Relaxed structures: Cmc21 SrBi2Ta2O9(100) on I-4 Cu2ZnSnS4(001)

2 cells of SrBi2Ta2O9(100) on 2 of Cu2ZnSnS4(001), with [01-1] along [110]; the film is strained by −2.2% and −2.5% in the plane and +2.1% along its normal. The learned potential PET-MAD placed the film on the substrate, for up to three pairs of terminations. DFT then relaxed up to 6 Å on each side of the interface, with the rest of the substrate held and the rest of the film rigid, and the same atoms of each slab alone.

The interface (16 Bi, 20 Cu, 72 O, 40 S, 10 Sn, 8 Sr, 16 Ta and 10 Zn atoms), relaxed in r2SCAN+rVV10:
192
Lattice="5.3958 5.3958 0 -5.3958 5.3958 0 0 0 67.2" pbc="T T F"
Cu 2.668 2.717 7.183
Zn 0.033 10.752 7.355
S -1.291 3.991 7.743
S 1.276 6.786 7.738
S 1.306 1.464 8.138
S -1.312 9.31 8.134
Sn -2.445 5.202 9.33
Sn 2.458 5.595 9.321
Cu -0.228 2.874 9.355
Cu 0.237 7.917 9.352
S -1.304 1.371 10.726
S 1.247 4.002 10.724
S -1.238 6.794 10.73
S 1.303 9.428 10.722
Zn -2.701 2.701 12.033
Zn 2.698 2.699 12.004
Cu 0.001 5.392 12.047
Cu 5.391 5.397 12.016
S -1.393 4.125 13.323
S 4.003 4.125 13.323
S -4.003 6.666 13.323
S 1.393 6.666 13.323
Sn 0 2.698 14.716
Cu -2.698 5.396 14.716
Cu 2.698 5.396 14.716
Sn 0 8.094 14.716
S -3.968 4.091 16.108
S 1.427 4.091 16.108
S -1.427 6.701 16.108
S 3.968 6.701 16.108
Zn 0 0 17.408
Cu -2.698 2.698 17.408
Cu 2.698 2.698 17.408
Zn 0 5.396 17.408
S 1.305 1.427 18.708
S -1.305 3.968 18.708
S 1.305 6.823 18.708
S -1.305 9.364 18.708
Cu 0 2.698 20.1
Sn -2.698 5.396 20.1
Sn 2.698 5.396 20.1
Cu 0 8.094 20.1
S -1.27 1.393 21.492
S 1.27 4.003 21.492
S -1.27 6.789 21.492
S 1.27 9.399 21.492
Cu 0 0 22.792
Zn -2.698 2.698 22.792
Zn 2.698 2.698 22.792
Cu 0 5.396 22.792
S -1.393 4.125 24.092
S 4.003 4.125 24.092
S -4.003 6.666 24.092
S 1.393 6.666 24.092
Sn 0 2.698 25.484
Cu -2.698 5.396 25.484
Cu 2.698 5.396 25.484
Sn 0 8.094 25.484
S -3.968 4.091 26.877
S 1.427 4.091 26.877
S -1.427 6.701 26.877
S 3.968 6.701 26.877
Zn 0.004 0.027 28.178
Cu -2.68 2.707 28.178
Cu 2.69 2.694 28.17
Zn -0.002 5.371 28.202
S -1.346 9.412 29.431
S 1.234 1.517 29.487
S -1.3 3.928 29.534
S 1.392 6.755 29.463
Cu 0.062 8.13 30.634
Sn -2.739 5.448 30.787
Sn 2.676 5.311 31.015
Cu -0.033 2.746 31.098
S -1.05 6.697 32.03
S 1.038 9.624 32.062
S 1.716 3.551 32.415
S 3.953 6.824 32.504
Cu 0.156 5.004 32.702
Zn 2.349 8.204 33.306
O -2.563 4.203 34.636
O 0.708 7.899 34.596
Bi -1.258 7.05 34.742
O 0.018 5.13 34.86
Bi 0.662 9.977 35.176
O -1.477 9.207 35.391
Bi 2.412 5.28 35.566
Bi -1.148 3.985 36.187
O 1.426 4.077 37.03
O -1.469 5.965 37.025
O 3.844 6.195 36.991
O 1.419 9.368 37.054
O 0.261 2.133 38.844
Ta 4.04 6.402 38.844
Ta 1.371 3.707 38.901
Ta -1.364 6.395 38.904
O 0.254 7.498 38.906
O -2.429 7.976 38.935
Ta 1.34 9.093 38.903
O -2.426 2.606 38.968
O -0.151 4.862 39.246
O -0.146 10.289 39.248
O -2.834 5.212 39.325
O 2.566 5.221 39.306
O 1.37 3.489 41.037
Sr -1.441 3.721 41.036
Sr -4.133 6.396 41.034
Sr 1.263 6.396 41.034
O -1.303 6.615 41.036
O 4.093 6.615 41.036
O 1.37 8.885 41.037
Sr -1.441 9.117 41.036
O -0.141 4.884 42.812
O -2.828 5.21 42.794
O 2.568 5.21 42.794
O -0.141 10.28 42.812
O 0.265 2.112 43.193
O -2.445 2.586 43.177
Ta 1.338 3.715 43.2
Ta -1.36 6.401 43.197
Ta 4.036 6.401 43.197
O 0.265 7.508 43.193
O -2.445 7.982 43.177
Ta 1.338 9.111 43.2
O -4.012 4.021 45.057
O 1.384 4.021 45.057
O -1.339 6.1 45.059
O 4.057 6.1 45.059
Bi -1.637 3.878 46.061
Bi 3.758 3.877 46.061
Bi -4.338 6.326 46.082
Bi 1.058 6.326 46.082
O -0.184 2.346 47.338
O -0.184 7.742 47.338
O -2.888 7.816 47.335
O 2.508 7.816 47.335
O -0.184 5.044 47.367
O -2.886 5.116 47.368
O 2.51 5.116 47.368
O -0.184 10.44 47.367
Bi 1.064 3.63 48.619
Bi -1.638 6.576 48.64
Bi 3.757 6.576 48.64
Bi 1.064 9.026 48.619
O -1.344 3.402 49.648
O -4.01 6.717 49.649
O 1.386 6.717 49.649
O -1.344 8.798 49.648
Ta -1.359 3.702 51.509
O 0.26 4.813 51.511
O -2.451 5.279 51.538
O 2.945 5.279 51.538
Ta -4.058 6.413 51.504
Ta 1.338 6.412 51.504
Ta -1.359 9.098 51.509
O 0.26 10.209 51.511
O -0.139 2.188 51.897
O -0.139 7.584 51.897
O -2.826 7.905 51.91
O 2.57 7.905 51.91
Sr 1.263 3.698 53.67
O -1.303 3.917 53.672
O -4.026 6.187 53.673
O 1.37 6.187 53.673
Sr -1.441 6.419 53.672
Sr 3.955 6.419 53.672
Sr 1.263 9.094 53.67
O -1.303 9.313 53.672
O -0.093 2.228 55.327
O -0.093 7.624 55.327
O -2.789 7.879 55.318
O 2.607 7.879 55.318
Ta -1.353 3.676 55.815
Ta -4.053 6.433 55.81
Ta 1.343 6.433 55.81
Ta -1.353 9.071 55.815
O 0.228 4.854 55.89
O -2.471 5.252 55.879
O 2.924 5.252 55.879
O 0.228 10.25 55.89
O 1.35 1.632 57.601
O -1.355 3.082 57.605
O 1.35 7.028 57.601
O -1.355 8.478 57.605
Bi 0.977 3.328 58.947
Bi -1.723 6.771 58.94
Bi 3.673 6.771 58.94
Bi 0.977 8.724 58.947
O -0.075 1.953 60.017
O 2.619 2.737 60.025
O -0.075 7.349 60.017
O 2.619 8.133 60.025

The slab of I-4 Cu2ZnSnS4(001) alone (20 Cu, 40 S, 10 Sn and 10 Zn atoms), relaxed in r2SCAN+rVV10:
80
Lattice="5.3958 5.3958 0 -5.3958 5.3958 0 0 0 38.4" pbc="T T F"
Cu 2.668 2.717 6.588
Zn 0.033 10.752 6.76
S -1.291 3.991 7.148
S 1.276 6.786 7.143
S 1.306 1.464 7.543
S -1.312 9.31 7.539
Sn -2.445 5.202 8.735
Sn 2.458 5.595 8.726
Cu -0.228 2.874 8.76
Cu 0.237 7.917 8.757
S -1.304 1.371 10.131
S 1.247 4.002 10.129
S -1.238 6.794 10.135
S 1.303 9.428 10.127
Zn -2.701 2.701 11.438
Zn 2.698 2.699 11.409
Cu 5.391 5.397 11.421
Cu 0.001 5.392 11.452
S -1.393 4.125 12.728
S 4.003 4.125 12.728
S -4.003 6.666 12.728
S 1.393 6.666 12.728
Sn 0 2.698 14.12
Cu -2.698 5.396 14.12
Cu 2.698 5.396 14.12
Sn 0 8.094 14.12
S -3.968 4.091 15.513
S 1.427 4.091 15.513
S -1.427 6.701 15.513
S 3.968 6.701 15.513
Zn 0 0 16.813
Cu -2.698 2.698 16.813
Cu 2.698 2.698 16.813
Zn 0 5.396 16.813
S 1.305 1.427 18.113
S -1.305 3.968 18.113
S 1.305 6.823 18.113
S -1.305 9.364 18.113
Cu 0 2.698 19.505
Sn -2.698 5.396 19.505
Sn 2.698 5.396 19.505
Cu 0 8.094 19.505
S -1.27 1.393 20.897
S 1.27 4.003 20.897
S -1.27 6.789 20.897
S 1.27 9.399 20.897
Cu 0 0 22.197
Zn -2.698 2.698 22.197
Zn 2.698 2.698 22.197
Cu 0 5.396 22.197
S -1.393 4.125 23.497
S 4.003 4.125 23.497
S -4.003 6.666 23.497
S 1.393 6.666 23.497
Sn 0 2.698 24.889
Cu -2.698 5.396 24.889
Cu 2.698 5.396 24.889
Sn 0 8.094 24.889
S -3.968 4.091 26.282
S 1.427 4.091 26.282
S -1.427 6.701 26.282
S 3.968 6.701 26.282
Zn 0.001 0.001 27.58
Cu -2.697 2.699 27.59
Cu 2.698 2.699 27.568
Zn 0 5.397 27.603
S 1.201 1.541 28.847
S -1.2 9.253 28.847
S -1.406 4.051 28.919
S 1.407 6.742 28.919
Cu -0.115 2.794 30.348
Sn 2.734 5.152 30.278
Sn -2.732 5.643 30.278
Cu 0.118 8.002 30.348
S -4.198 4.231 31.681
S 4.192 6.572 31.682
Zn 2.69 8.094 31.694
S 1.401 3.813 31.771
Cu 0.001 5.398 31.82
S -1.4 6.983 31.771

The strained slab of Cmc21 SrBi2Ta2O9(100) alone (16 Bi, 72 O, 8 Sr and 16 Ta atoms), relaxed in r2SCAN+rVV10:
112
Lattice="5.3958 5.3958 0 -5.3958 5.3958 0 0 0 38.4" pbc="T T F"
O -2.6 4.468 6.55
Bi -1.193 6.88 6.605
O 0.09 4.945 6.707
O 0.72 7.71 6.654
Bi 0.718 9.763 6.969
O -1.736 8.982 7.069
Bi 2.343 5.2 7.388
Bi -1.205 3.956 8.005
O -1.399 6.069 8.772
O 3.839 6.127 8.835
O 1.402 4.088 8.91
O 1.351 9.407 8.91
O 0.238 2.144 10.691
Ta -1.367 6.425 10.718
Ta 4.02 6.398 10.664
O -2.446 2.613 10.786
Ta 1.344 3.715 10.758
O 0.242 7.517 10.755
O -2.444 7.985 10.773
Ta 1.328 9.111 10.757
O -0.18 4.884 11.072
O -2.834 5.236 11.119
O -0.152 10.308 11.114
O 2.552 5.226 11.165
O 1.357 3.507 12.873
Sr -1.454 3.738 12.871
Sr -4.147 6.413 12.869
Sr 1.249 6.413 12.869
O -1.317 6.632 12.872
O 4.079 6.632 12.872
O 1.357 8.902 12.873
Sr -1.454 9.134 12.871
O -0.155 4.901 14.648
O -2.841 5.228 14.63
O 2.555 5.228 14.63
O -0.155 10.297 14.648
O 0.251 2.129 15.028
O -2.458 2.604 15.013
Ta 1.324 3.732 15.036
Ta -1.373 6.419 15.032
Ta 4.023 6.419 15.032
O 0.251 7.525 15.028
O -2.459 8 15.013
Ta 1.325 9.128 15.036
O -4.025 4.038 16.893
O 1.37 4.038 16.893
O -1.352 6.117 16.894
O 4.043 6.117 16.894
Bi -1.651 3.895 17.897
Bi 3.745 3.895 17.897
Bi -4.351 6.343 17.918
Bi 1.044 6.343 17.918
O -0.197 2.363 19.173
O -2.9 5.134 19.203
O -0.197 5.061 19.202
O 2.496 5.134 19.203
O -2.901 7.834 19.17
O -0.197 7.759 19.173
O 2.495 7.834 19.17
O -0.197 10.457 19.202
Bi 1.051 3.647 20.454
Bi -1.652 6.594 20.476
Bi 3.744 6.594 20.476
Bi 1.051 9.043 20.454
O -1.358 3.419 21.483
O -4.023 6.735 21.485
O 1.373 6.735 21.485
O -1.358 8.815 21.483
Ta -1.373 3.72 23.344
O 0.246 4.83 23.347
Ta -4.071 6.43 23.339
Ta 1.325 6.43 23.339
Ta -1.373 9.116 23.344
O 0.246 10.226 23.347
O -2.464 5.297 23.373
O 2.932 5.297 23.373
O -0.152 2.206 23.732
O -0.152 7.602 23.732
O -2.839 7.922 23.746
O 2.557 7.922 23.746
Sr 1.249 3.716 25.505
O -1.317 3.934 25.508
O -4.039 6.205 25.509
O 1.357 6.205 25.509
Sr -1.455 6.436 25.507
Sr 3.941 6.436 25.507
Sr 1.249 9.111 25.505
O -1.317 9.33 25.508
O -0.106 2.246 27.163
O -0.106 7.642 27.163
O -2.802 7.896 27.154
O 2.594 7.896 27.154
Ta -4.066 6.451 27.646
Ta 1.329 6.45 27.646
Ta -1.367 3.693 27.65
O 0.214 4.872 27.725
O -2.485 5.269 27.715
O 2.911 5.269 27.715
Ta -1.367 9.089 27.65
O 0.214 10.268 27.725
O 1.336 1.65 29.437
O -1.368 3.1 29.44
O 1.336 7.045 29.437
O -1.368 8.495 29.44
Bi 0.963 3.346 30.782
Bi -1.736 6.788 30.776
Bi 3.659 6.788 30.776
Bi 0.963 8.742 30.782
O -0.089 1.971 31.853
O 2.606 2.755 31.86
O -0.089 7.367 31.853
O 2.606 8.151 31.86

The interface (16 Bi, 20 Cu, 72 O, 40 S, 10 Sn, 8 Sr, 16 Ta and 10 Zn atoms), relaxed in r2SCAN+rVV10:
192
Lattice="5.3958 5.3958 0 -5.3958 5.3958 0 0 0 67.2" pbc="T T F"
Sn -2.011 4.812 6.932
Cu -0.123 2.827 7.851
S 1.45 4.235 8.05
S 3.944 6.588 8.051
S -1.204 6.821 8.133
S -4.053 4.078 8.152
Zn 2.673 2.724 9.222
Cu 0.039 0.102 9.322
Zn 2.616 7.963 9.306
Cu -0.026 5.345 9.384
S -1.45 4.073 10.737
S 4.023 4.155 10.667
S -3.949 6.685 10.722
S 1.371 6.588 10.757
Sn -0.009 8.102 12.047
Sn 0.007 2.693 12.064
Cu -2.689 5.389 12.106
Cu 2.738 5.356 12.1
S -3.968 4.091 13.498
S 1.427 4.091 13.498
S -1.427 6.701 13.498
S 3.968 6.701 13.498
Zn 0 0 14.798
Cu -2.698 2.698 14.798
Cu 2.698 2.698 14.798
Zn 0 5.396 14.798
S 1.305 1.427 16.098
S -1.305 3.968 16.098
S 1.305 6.823 16.098
S -1.305 9.364 16.098
Cu 0 2.698 17.49
Sn -2.698 5.396 17.49
Sn 2.698 5.396 17.49
Cu 0 8.094 17.49
S -1.27 1.393 18.882
S 1.27 4.003 18.882
S -1.27 6.789 18.882
S 1.27 9.399 18.882
Cu 0 0 20.182
Zn -2.698 2.698 20.182
Zn 2.698 2.698 20.182
Cu 0 5.396 20.182
S -1.393 4.125 21.482
S 4.003 4.125 21.482
S -4.003 6.666 21.482
S 1.393 6.666 21.482
Sn 0 2.698 22.874
Cu -2.698 5.396 22.874
Cu 2.698 5.396 22.874
Sn 0 8.094 22.874
S -3.968 4.091 24.267
S 1.427 4.091 24.267
S -1.427 6.701 24.267
S 3.968 6.701 24.267
Zn 0 0 25.567
Cu -2.698 2.698 25.567
Cu 2.698 2.698 25.567
Zn 0 5.396 25.567
S 1.305 1.427 26.866
S -1.305 3.968 26.866
S 1.305 6.823 26.866
S -1.305 9.364 26.866
Cu 0.012 2.711 28.17
Sn 2.706 5.406 28.239
Sn -2.692 5.399 28.345
Cu -0.007 8.085 28.267
S -1.225 1.425 29.55
S 1.241 3.995 29.555
S 1.217 9.345 29.724
S -1.2 6.825 29.753
Zn 2.657 2.769 30.928
Zn 2.728 8.008 30.946
Cu 0.108 5.384 31.012
Cu 5.357 5.431 30.976
S -1.425 4.118 32.24
S 3.499 4.676 32.165
S -3.981 6.771 32.197
S 1.905 6.146 32.263
Cu -3.272 4.921 33.184
Sn -0.562 2.207 33.579
O 0.791 9.865 34.649
Bi 4.083 4.97 34.831
O 0.694 2.976 35.03
O -1.326 8.167 34.955
O -2.055 3.018 35.107
Bi 1.252 7.971 35.475
Bi -2.801 7.106 35.919
Bi -0.62 3.426 36.637
O -0.734 1.365 37.265
O 1.973 3.221 37.331
O -1.023 6.582 37.274
O 1.782 8.837 37.316
Ta -0.791 0.961 39.14
O 0.817 5.224 39.111
Ta -0.805 6.358 39.113
Ta -3.513 3.662 39.182
Ta 1.936 3.651 39.184
O -1.87 4.735 39.197
O 3.538 4.77 39.158
O -4.572 5.263 39.232
O 0.402 2.502 39.537
O 3.108 7.527 39.519
O 0.411 7.85 39.549
O -2.275 7.529 39.593
Sr -0.881 3.645 41.303
O -3.447 3.864 41.306
O 1.949 3.864 41.306
O -0.774 6.135 41.307
O 4.622 6.134 41.307
Sr -3.585 6.366 41.305
Sr 1.811 6.366 41.305
Sr -0.881 9.041 41.303
O 0.424 2.46 43.064
O -2.285 7.529 43.082
O 3.111 7.529 43.082
O 0.424 7.856 43.064
O -4.589 5.232 43.447
O 0.807 5.232 43.447
Ta -0.806 0.964 43.47
Ta -3.503 3.651 43.466
Ta 1.892 3.651 43.466
O -1.879 4.757 43.462
O 3.516 4.757 43.462
Ta -0.806 6.36 43.47
O -0.76 1.27 45.327
O 1.913 3.349 45.328
O -0.76 6.666 45.327
O 1.913 8.745 45.328
Bi -3.781 6.523 46.331
Bi 1.614 6.523 46.331
Bi -1.086 3.575 46.351
Bi -1.086 8.971 46.351
O 0.366 2.366 47.637
O -2.328 4.991 47.607
O 3.068 4.991 47.607
O -5.031 5.066 47.604
O 0.364 5.066 47.604
O -2.328 7.689 47.636
O 3.068 7.689 47.636
O 0.366 7.762 47.637
Bi -3.782 3.826 48.91
Bi 1.614 3.826 48.91
Bi -1.08 6.275 48.888
Bi 4.316 6.275 48.888
O -0.758 3.967 49.919
O -3.488 6.047 49.917
O 1.908 6.047 49.917
O -0.758 9.363 49.919
O -1.884 2.062 51.781
O 0.801 2.529 51.807
Ta -0.806 3.662 51.773
Ta -3.503 6.348 51.778
Ta 1.893 6.348 51.778
O -1.884 7.458 51.781
O 0.801 7.925 51.807
Ta -0.806 9.058 51.773
O -2.283 4.834 52.166
O 3.113 4.834 52.166
O -4.97 5.154 52.18
O 0.426 5.154 52.18
Sr -0.881 0.948 53.939
O -0.774 3.437 53.943
Sr -3.585 3.668 53.941
Sr 1.811 3.668 53.941
Sr -0.881 6.343 53.939
O -3.447 6.562 53.942
O 1.949 6.562 53.942
O -0.774 8.832 53.943
O -2.237 4.874 55.597
O 3.159 4.874 55.597
O -4.933 5.128 55.588
O 0.463 5.128 55.588
O 0.78 2.501 56.149
Ta -0.801 3.683 56.08
Ta -3.497 6.321 56.084
Ta 1.899 6.321 56.084
O 0.781 7.897 56.149
Ta -0.801 9.078 56.08
O -1.916 2.104 56.159
O -1.916 7.5 56.159
O -0.794 4.277 57.871
O -3.498 5.728 57.874
O 1.897 5.728 57.874
O -0.794 9.673 57.871
Bi -3.867 4.02 59.209
Bi 1.529 4.02 59.209
Bi -1.167 5.973 59.216
Bi 4.229 5.973 59.216
O -2.219 4.599 60.287
O 3.177 4.599 60.287
O -4.92 5.383 60.294
O 0.475 5.383 60.294
